Relaxed crystal structures

MgCr2F12 (P-1), relaxed in r2SCAN+U+rVV10:
{"group": "P-1", "cell": {"a": 4.826, "b": 5.137, "c": 8.363, "alpha": 74.29, "beta": 89.72, "gamma": 63.17}, "sites": [["Mg", "1a", 0, 0, 0], ["Cr", "2i", 0.2661, 0.5094, 0.7357], ["F", "2i", 0.0092, 0.7369, 0.8632], ["F", "2i", 0.0072, 0.2719, 0.4403], ["F", "2i", 0.072, 0.2725, 0.8034], ["F", "2i", 0.4337, 0.7437, 0.7068], ["F", "2i", 0.4533, 0.7403, 0.0701], ["F", "2i", 0.5025, 0.2625, 0.6337]]}

Mg3Cr8SbF48 (P-1), relaxed in r2SCAN+U+rVV10:
{"group": "P-1", "cell": {"a": 9.622, "b": 9.726, "c": 10.37, "alpha": 90.43, "beta": 116.94, "gamma": 119.23}, "sites": [["Mg", "1a", 0, 0, 0], ["Mg", "1b", 0, 0, 0.5], ["Mg", "1d", 0.5, 0, 0], ["Cr", "2i", 0.0008, 0.2634, 0.2542], ["Cr", "2i", 0.0364, 0.2853, 0.7725], ["Cr", "2i", 0.4941, 0.2719, 0.2424], ["Cr", "2i", 0.4948, 0.2648, 0.7608], ["Sb", "1f", 0.5, 0, 0.5], ["F", "2i", 0.0516, 0.1926, 0.6332], ["F", "2i", 0.0562, 0.193, 0.1312], ["F", "2i", 0.0608, 0.1357, 0.3709], ["F", "2i", 0.0677, 0.1378, 0.8684], ["F", "2i", 0.0706, 0.6302, 0.8634], ["F", "2i", 0.0724, 0.6403, 0.3614], ["F", "2i", 0.0774, 0.7161, 0.1395], ["F", "2i", 0.0787, 0.7059, 0.6386], ["F", "2i", 0.2267, 0.4259, 0.356], ["F", "2i", 0.2345, 0.9257, 0.8695], ["F", "2i", 0.2483, 0.4537, 0.8755], ["F", "2i", 0.2581, 0.9558, 0.3771], ["F", "2i", 0.2595, 0.0721, 0.1249], ["F", "2i", 0.2619, 0.0691, 0.6316], ["F", "2i", 0.2767, 0.5723, 0.1294], ["F", "2i", 0.2781, 0.5582, 0.6442], ["F", "2i", 0.4175, 0.3745, 0.1277], ["F", "2i", 0.4205, 0.3574, 0.6298], ["F", "2i", 0.4207, 0.3022, 0.873], ["F", "2i", 0.4218, 0.877, 0.622], ["F", "2i", 0.425, 0.8034, 0.3744], ["F", "2i", 0.427, 0.2786, 0.3682], ["F", "2i", 0.4427, 0.8078, 0.8647], ["F", "2i", 0.4481, 0.8708, 0.1365]]}

Mg3CoCr8F48 (P-1), relaxed in r2SCAN+U+rVV10:
{"group": "P-1", "cell": {"a": 9.591, "b": 9.659, "c": 10.294, "alpha": 90.66, "beta": 116.9, "gamma": 119.7}, "sites": [["Mg", "1a", 0, 0, 0], ["Mg", "1b", 0, 0, 0.5], ["Mg", "1d", 0.5, 0, 0], ["Co", "1f", 0.5, 0, 0.5], ["Cr", "2i", 0.0034, 0.2652, 0.2567], ["Cr", "2i", 0.0026, 0.2648, 0.7564], ["Cr", "2i", 0.4971, 0.2626, 0.2544], ["Cr", "2i", 0.4987, 0.7368, 0.2446], ["F", "2i", 0.0603, 0.1975, 0.1325], ["F", "2i", 0.0634, 0.1349, 0.866], ["F", "2i", 0.064, 0.1959, 0.6366], ["F", "2i", 0.0649, 0.1369, 0.372], ["F", "2i", 0.0668, 0.6264, 0.8595], ["F", "2i", 0.0712, 0.6401, 0.3708], ["F", "2i", 0.0711, 0.7097, 0.1285], ["F", "2i", 0.0767, 0.7073, 0.6344], ["F", "2i", 0.226, 0.4406, 0.8657], ["F", "2i", 0.2319, 0.4329, 0.362], ["F", "2i", 0.234, 0.9276, 0.8693], ["F", "2i", 0.2415, 0.937, 0.3718], ["F", "2i", 0.2604, 0.0654, 0.1282], ["F", "2i", 0.2658, 0.0679, 0.633], ["F", "2i", 0.2697, 0.5726, 0.1327], ["F", "2i", 0.273, 0.5696, 0.6344], ["F", "2i", 0.4161, 0.2825, 0.3661], ["F", "2i", 0.4221, 0.3574, 0.6302], ["F", "2i", 0.4269, 0.3715, 0.1394], ["F", "2i", 0.4307, 0.7996, 0.3702], ["F", "2i", 0.4335, 0.3051, 0.8704], ["F", "2i", 0.436, 0.8762, 0.6232], ["F", "2i", 0.4424, 0.8073, 0.866], ["F", "2i", 0.4418, 0.868, 0.1355]]}

Mg3CoCr8F48 (P-1), relaxed in r2SCAN+rVV10:
{"group": "P-1", "cell": {"a": 9.609, "b": 9.652, "c": 10.262, "alpha": 62.78, "beta": 63.23, "gamma": 60.18}, "sites": [["Mg", "1a", 0, 0, 0], ["Mg", "1b", 0, 0, 0.5], ["Mg", "1d", 0.5, 0, 0], ["Co", "1f", 0.5, 0, 0.5], ["Cr", "2i", 0.2338, 0.2639, 0.746], ["Cr", "2i", 0.2374, 0.2635, 0.2452], ["Cr", "2i", 0.2631, 0.735, 0.2558], ["Cr", "2i", 0.2638, 0.7354, 0.7556], ["F", "2i", 0.0606, 0.3704, 0.8634], ["F", "2i", 0.0636, 0.3596, 0.3697], ["F", "2i", 0.0713, 0.863, 0.3699], ["F", "2i", 0.0721, 0.8641, 0.8672], ["F", "2i", 0.1273, 0.3054, 0.1299], ["F", "2i", 0.1328, 0.8021, 0.1371], ["F", "2i", 0.1339, 0.8043, 0.6354], ["F", "2i", 0.1413, 0.2829, 0.6291], ["F", "2i", 0.1926, 0.0677, 0.8724], ["F", "2i", 0.1968, 0.0686, 0.3669], ["F", "2i", 0.2119, 0.5597, 0.3648], ["F", "2i", 0.217, 0.5587, 0.8652], ["F", "2i", 0.2903, 0.4356, 0.6331], ["F", "2i", 0.3015, 0.4278, 0.1341], ["F", "2i", 0.3054, 0.9372, 0.6275], ["F", "2i", 0.3089, 0.928, 0.1294], ["F", "2i", 0.3622, 0.7062, 0.3725], ["F", "2i", 0.3623, 0.7114, 0.8709], ["F", "2i", 0.3687, 0.1931, 0.8598], ["F", "2i", 0.3686, 0.1983, 0.3712], ["F", "2i", 0.4254, 0.1329, 0.1342], ["F", "2i", 0.4337, 0.6313, 0.1338], ["F", "2i", 0.4338, 0.6374, 0.6303], ["F", "2i", 0.4398, 0.1249, 0.624]]}

AgMg3Cr8F48 (P-1), relaxed in r2SCAN+U+rVV10:
{"group": "P-1", "cell": {"a": 9.634, "b": 9.688, "c": 10.42, "alpha": 62.76, "beta": 63.01, "gamma": 60.6}, "sites": [["Ag", "1a", 0, 0, 0], ["Mg", "1b", 0, 0, 0.5], ["Mg", "1c", 0, 0.5, 0], ["Mg", "1g", 0, 0.5, 0.5], ["Cr", "2i", 0.2607, 0.7416, 0.2482], ["Cr", "2i", 0.2625, 0.2438, 0.7435], ["Cr", "2i", 0.2646, 0.2417, 0.2457], ["Cr", "2i", 0.2735, 0.7264, 0.736], ["F", "2i", 0.0586, 0.2147, 0.8625], ["F", "2i", 0.0668, 0.696, 0.3702], ["F", "2i", 0.0745, 0.1898, 0.3698], ["F", "2i", 0.0764, 0.6892, 0.8705], ["F", "2i", 0.1311, 0.9448, 0.1416], ["F", "2i", 0.1332, 0.428, 0.1336], ["F", "2i", 0.1413, 0.4323, 0.6236], ["F", "2i", 0.1446, 0.9221, 0.6235], ["F", "2i", 0.1931, 0.3734, 0.3614], ["F", "2i", 0.1959, 0.3633, 0.8676], ["F", "2i", 0.1967, 0.8645, 0.3678], ["F", "2i", 0.2343, 0.8497, 0.8393], ["F", "2i", 0.2777, 0.66, 0.126], ["F", "2i", 0.2805, 0.6309, 0.6295], ["F", "2i", 0.284, 0.1383, 0.6389], ["F", "2i", 0.2971, 0.1411, 0.1314], ["F", "2i", 0.3605, 0.0622, 0.8632], ["F", "2i", 0.3637, 0.57, 0.3669], ["F", "2i", 0.3694, 0.0778, 0.3678], ["F", "2i", 0.3793, 0.5503, 0.8533], ["F", "2i", 0.433, 0.2989, 0.6446], ["F", "2i", 0.4358, 0.2992, 0.1349], ["F", "2i", 0.4357, 0.7923, 0.1373], ["F", "2i", 0.4535, 0.7666, 0.6147]]}

SrMg3Cr8F48 (P-1), relaxed in r2SCAN+U+rVV10:
{"group": "P-1", "cell": {"a": 9.643, "b": 9.756, "c": 10.444, "alpha": 64.31, "beta": 64.37, "gamma": 61.04}, "sites": [["Sr", "1a", 0, 0, 0], ["Mg", "1e", 0.5, 0.5, 0], ["Mg", "1f", 0.5, 0, 0.5], ["Mg", "1g", 0, 0.5, 0.5], ["Cr", "2i", 0.2394, 0.7453, 0.2594], ["Cr", "2i", 0.249, 0.2414, 0.2423], ["Cr", "2i", 0.2656, 0.2615, 0.7416], ["Cr", "2i", 0.2719, 0.7241, 0.7314], ["F", "2i", 0.0542, 0.8536, 0.3622], ["F", "2i", 0.0808, 0.3766, 0.3537], ["F", "2i", 0.085, 0.8496, 0.8319], ["F", "2i", 0.0855, 0.3429, 0.8652], ["F", "2i", 0.1292, 0.302, 0.1303], ["F", "2i", 0.1332, 0.7385, 0.1575], ["F", "2i", 0.1407, 0.3118, 0.6212], ["F", "2i", 0.1735, 0.7606, 0.6097], ["F", "2i", 0.18, 0.0853, 0.3592], ["F", "2i", 0.1988, 0.5611, 0.3889], ["F", "2i", 0.2208, 0.556, 0.8463], ["F", "2i", 0.2335, 0.0701, 0.8299], ["F", "2i", 0.2475, 0.93, 0.1251], ["F", "2i", 0.3152, 0.4174, 0.1313], ["F", "2i", 0.315, 0.4289, 0.6284], ["F", "2i", 0.3159, 0.9144, 0.6264], ["F", "2i", 0.3633, 0.6913, 0.8727], ["F", "2i", 0.3651, 0.7208, 0.3462], ["F", "2i", 0.3669, 0.1848, 0.3698], ["F", "2i", 0.3811, 0.2086, 0.8548], ["F", "2i", 0.4236, 0.1333, 0.1341], ["F", "2i", 0.4251, 0.6288, 0.138], ["F", "2i", 0.4426, 0.1439, 0.6182], ["F", "2i", 0.4632, 0.6266, 0.632]]}

CaMg3Cr8F48 (P-1), relaxed in r2SCAN+U+rVV10:
{"group": "P-1", "cell": {"a": 9.701, "b": 9.725, "c": 10.467, "alpha": 63.31, "beta": 62.51, "gamma": 60.09}, "sites": [["Ca", "1a", 0, 0, 0], ["Mg", "1e", 0.5, 0.5, 0], ["Mg", "1f", 0.5, 0, 0.5], ["Mg", "1g", 0, 0.5, 0.5], ["Cr", "2i", 0.2494, 0.7499, 0.2626], ["Cr", "2i", 0.2534, 0.238, 0.2439], ["Cr", "2i", 0.2542, 0.2649, 0.7471], ["Cr", "2i", 0.2638, 0.7296, 0.7373], ["F", "2i", 0.0626, 0.8589, 0.3686], ["F", "2i", 0.0692, 0.3509, 0.8698], ["F", "2i", 0.0755, 0.8592, 0.844], ["F", "2i", 0.0782, 0.3713, 0.3591], ["F", "2i", 0.1349, 0.3081, 0.6275], ["F", "2i", 0.1357, 0.2929, 0.1344], ["F", "2i", 0.1393, 0.7736, 0.1477], ["F", "2i", 0.1611, 0.7719, 0.6193], ["F", "2i", 0.1912, 0.0757, 0.3653], ["F", "2i", 0.1972, 0.564, 0.3817], ["F", "2i", 0.2094, 0.5618, 0.8559], ["F", "2i", 0.222, 0.0694, 0.849], ["F", "2i", 0.282, 0.9312, 0.1415], ["F", "2i", 0.3018, 0.4357, 0.6287], ["F", "2i", 0.3101, 0.4227, 0.1323], ["F", "2i", 0.31, 0.9209, 0.63], ["F", "2i", 0.362, 0.6918, 0.8726], ["F", "2i", 0.3694, 0.1875, 0.3689], ["F", "2i", 0.3693, 0.218, 0.8561], ["F", "2i", 0.3754, 0.6981, 0.3598], ["F", "2i", 0.4303, 0.6295, 0.1368], ["F", "2i", 0.4344, 0.1353, 0.1304], ["F", "2i", 0.4348, 0.1424, 0.6244], ["F", "2i", 0.4548, 0.6318, 0.6295]]}

BiMg3Cr8F48 (P1), relaxed in r2SCAN+U+rVV10:
{"group": "P1", "cell": {"a": 9.731, "b": 10.58, "c": 9.873, "alpha": 62.67, "beta": 59.16, "gamma": 90.18}, "sites": [["Bi", "1a", -0.0502, -0.0179, 0.0578], ["Mg", "1a", -0.0018, 0.0004, 0.4998], ["Mg", "1a", -0.0032, 0.504, -0.0003], ["Mg", "1a", -0.0003, 0.4988, 0.5048], ["Cr", "1a", 0.26, 0.2545, 0.4997], ["Cr", "1a", 0.7347, 0.2469, 0.5038], ["Cr", "1a", 0.2666, 0.2629, 0.0008], ["Cr", "1a", 0.734, 0.2602, 1.0055], ["Cr", "1a", 0.2701, 0.7571, 0.4929], ["Cr", "1a", 0.7571, 0.7384, 0.5026], ["Cr", "1a", 0.2668, 0.7492, -0.0029], ["Cr", "1a", 0.7218, 0.7336, 0.9887], ["F", "1a", 0.1381, 0.3707, 0.4368], ["F", "1a", 0.8648, 0.134, 0.5557], ["F", "1a", 0.5595, 0.1451, 0.2314], ["F", "1a", 0.4454, 0.3705, 0.7768], ["F", "1a", 0.1888, 0.1388, 0.4417], ["F", "1a", 0.8103, 0.3585, 0.5623], ["F", "1a", 0.2949, 0.3683, 0.5643], ["F", "1a", 0.6978, 0.1352, 0.4382], ["F", "1a", 0.9241, 0.3735, 0.2595], ["F", "1a", 0.061, 0.1357, 0.7368], ["F", "1a", 0.3551, 0.1301, 0.571], ["F", "1a", 0.6293, 0.3672, 0.4488], ["F", "1a", 0.144, 0.3785, 0.9384], ["F", "1a", 0.8739, 0.1785, 0.0755], ["F", "1a", 0.5617, 0.1359, 0.7321], ["F", "1a", 0.4389, 0.3586, 0.2748], ["F", "1a", 0.2, 0.1518, 0.9326], ["F", "1a", 0.7924, 0.3919, 0.051], ["F", "1a", 0.296, 0.3707, 0.074], ["F", "1a", 0.7285, 0.1219, 0.9593], ["F", "1a", 0.9302, 0.3736, 0.7659], ["F", "1a", 0.0697, 0.1338, 0.2375], ["F", "1a", 0.3645, 0.1376, 0.0644], ["F", "1a", 0.6253, 0.362, 0.9339], ["F", "1a", 0.1396, 0.8711, 0.4452], ["F", "1a", 0.8517, 0.6056, 0.5994], ["F", "1a", 0.5369, 0.62, 0.2069], ["F", "1a", 0.4351, 0.8641, 0.7675], ["F", "1a", 0.1916, 0.6432, 0.4379], ["F", "1a", 0.8074, 0.8636, 0.5642], ["F", "1a", 0.3115, 0.8673, 0.5583], ["F", "1a", 0.7598, 0.65, 0.3902], ["F", "1a", 0.9861, 0.857, 0.2821], ["F", "1a", 0.0802, 0.6321, 0.7363], ["F", "1a", 0.3768, 0.637, 0.5437], ["F", "1a", 0.7053, 0.8893, 0.3553], ["F", "1a", 0.1272, 0.8553, 0.9486], ["F", "1a", 0.8488, 0.6295, 0.0564], ["F", "1a", 0.5562, 0.6488, 0.7008], ["F", "1a", 0.4399, 0.8692, 0.2631], ["F", "1a", 0.1894, 0.6353, 0.9424], ["F", "1a", 0.758, 0.8372, 0.0798], ["F", "1a", 0.3017, 0.8645, 0.0587], ["F", "1a", 0.7095, 0.6276, 0.9069], ["F", "1a", 0.9231, 0.8696, 0.7631], ["F", "1a", 0.0799, 0.6231, 0.2407], ["F", "1a", 0.3749, 0.6302, 0.046], ["F", "1a", 0.6259, 0.8578, 0.9183]]}

Mg3ZnCr8F48 (P-1), relaxed in r2SCAN+U+rVV10:
{"group": "P-1", "cell": {"a": 9.632, "b": 9.657, "c": 10.294, "alpha": 90.58, "beta": 116.83, "gamma": 119.83}, "sites": [["Mg", "1a", 0, 0, 0], ["Mg", "1b", 0, 0, 0.5], ["Mg", "1d", 0.5, 0, 0], ["Zn", "1f", 0.5, 0, 0.5], ["Cr", "2i", 0.0003, 0.2642, 0.2552], ["Cr", "2i", 0.001, 0.2639, 0.7558], ["Cr", "2i", 0.4996, 0.7345, 0.2437], ["Cr", "2i", 0.4999, 0.7369, 0.7444], ["F", "2i", 0.058, 0.1963, 0.6318], ["F", "2i", 0.0633, 0.1958, 0.1373], ["F", "2i", 0.064, 0.1365, 0.3688], ["F", "2i", 0.0655, 0.1379, 0.8722], ["F", "2i", 0.067, 0.6351, 0.8694], ["F", "2i", 0.0691, 0.7059, 0.6285], ["F", "2i", 0.0716, 0.6302, 0.3613], ["F", "2i", 0.0808, 0.7112, 0.1364], ["F", "2i", 0.2261, 0.4395, 0.3644], ["F", "2i", 0.2279, 0.4324, 0.8596], ["F", "2i", 0.2345, 0.9332, 0.3694], ["F", "2i", 0.2383, 0.9302, 0.8698], ["F", "2i", 0.2626, 0.069, 0.1306], ["F", "2i", 0.2631, 0.0716, 0.6307], ["F", "2i", 0.2747, 0.5579, 0.1314], ["F", "2i", 0.2745, 0.5608, 0.6347], ["F", "2i", 0.4293, 0.2933, 0.8727], ["F", "2i", 0.4315, 0.2896, 0.374], ["F", "2i", 0.4324, 0.3654, 0.1335], ["F", "2i", 0.4328, 0.7984, 0.3612], ["F", "2i", 0.433, 0.8651, 0.6331], ["F", "2i", 0.4337, 0.3676, 0.6336], ["F", "2i", 0.4361, 0.8626, 0.1315], ["F", "2i", 0.4366, 0.8027, 0.8641]]}

CuMg3Cr8F48 (P-1), relaxed in r2SCAN+U+rVV10:
{"group": "P-1", "cell": {"a": 9.599, "b": 9.631, "c": 10.269, "alpha": 90.3, "beta": 116.91, "gamma": 119.88}, "sites": [["Cu", "1a", 0, 0, 0], ["Mg", "1b", 0, 0, 0.5], ["Mg", "1d", 0.5, 0, 0], ["Mg", "1f", 0.5, 0, 0.5], ["Cr", "2i", 0, 0.2618, 0.7561], ["Cr", "2i", 0.0006, 0.2663, 0.2558], ["Cr", "2i", 0.4948, 0.2635, 0.2526], ["Cr", "2i", 0.4987, 0.7353, 0.245], ["F", "2i", 0.0634, 0.1963, 0.6363], ["F", "2i", 0.0657, 0.1385, 0.3696], ["F", "2i", 0.0662, 0.6336, 0.3663], ["F", "2i", 0.0682, 0.1312, 0.8687], ["F", "2i", 0.0684, 0.6315, 0.8677], ["F", "2i", 0.0709, 0.2065, 0.1395], ["F", "2i", 0.0708, 0.7053, 0.628], ["F", "2i", 0.0722, 0.7136, 0.1276], ["F", "2i", 0.2264, 0.4434, 0.3675], ["F", "2i", 0.2265, 0.4371, 0.8668], ["F", "2i", 0.2372, 0.929, 0.8697], ["F", "2i", 0.2384, 0.9325, 0.3708], ["F", "2i", 0.2506, 0.0619, 0.1245], ["F", "2i", 0.2631, 0.0702, 0.6303], ["F", "2i", 0.2728, 0.5594, 0.1351], ["F", "2i", 0.2805, 0.5614, 0.6384], ["F", "2i", 0.4219, 0.2877, 0.3682], ["F", "2i", 0.4242, 0.3635, 0.1283], ["F", "2i", 0.431, 0.2931, 0.8717], ["F", "2i", 0.4339, 0.3674, 0.6316], ["F", "2i", 0.4341, 0.8633, 0.1311], ["F", "2i", 0.4349, 0.8024, 0.3634], ["F", "2i", 0.4404, 0.865, 0.635], ["F", "2i", 0.4443, 0.8048, 0.867]]}

Mg3BeCr8F48 (P-1), relaxed in r2SCAN+U+rVV10:
{"group": "P-1", "cell": {"a": 9.577, "b": 9.603, "c": 10.19, "alpha": 90.37, "beta": 117.13, "gamma": 119.74}, "sites": [["Mg", "1a", 0, 0, 0], ["Mg", "1b", 0, 0, 0.5], ["Mg", "1d", 0.5, 0, 0], ["Be", "1f", 0.5, 0, 0.5], ["Cr", "2i", 0.0013, 0.2647, 0.2551], ["Cr", "2i", 0.0169, 0.7411, 0.253], ["Cr", "2i", 0.4975, 0.7396, 0.2495], ["Cr", "2i", 0.4991, 0.7427, 0.7355], ["F", "2i", 0.0481, 0.1281, 0.8585], ["F", "2i", 0.0491, 0.1935, 0.629], ["F", "2i", 0.0661, 0.1999, 0.135], ["F", "2i", 0.0685, 0.1378, 0.3693], ["F", "2i", 0.0695, 0.6341, 0.8694], ["F", "2i", 0.0689, 0.7074, 0.6265], ["F", "2i", 0.0781, 0.6329, 0.3734], ["F", "2i", 0.0843, 0.7146, 0.1328], ["F", "2i", 0.2116, 0.4328, 0.8602], ["F", "2i", 0.2271, 0.4425, 0.3678], ["F", "2i", 0.2363, 0.9316, 0.8696], ["F", "2i", 0.2605, 0.0675, 0.6328], ["F", "2i", 0.2643, 0.0658, 0.1314], ["F", "2i", 0.2636, 0.9328, 0.3856], ["F", "2i", 0.2692, 0.5646, 0.1426], ["F", "2i", 0.2695, 0.5772, 0.628], ["F", "2i", 0.4163, 0.2858, 0.3691], ["F", "2i", 0.431, 0.8644, 0.1305], ["F", "2i", 0.4327, 0.3619, 0.625], ["F", "2i", 0.4345, 0.3679, 0.1466], ["F", "2i", 0.4366, 0.8081, 0.8574], ["F", "2i", 0.4404, 0.2984, 0.8718], ["F", "2i", 0.4481, 0.8204, 0.3741], ["F", "2i", 0.4476, 0.878, 0.6159]]}
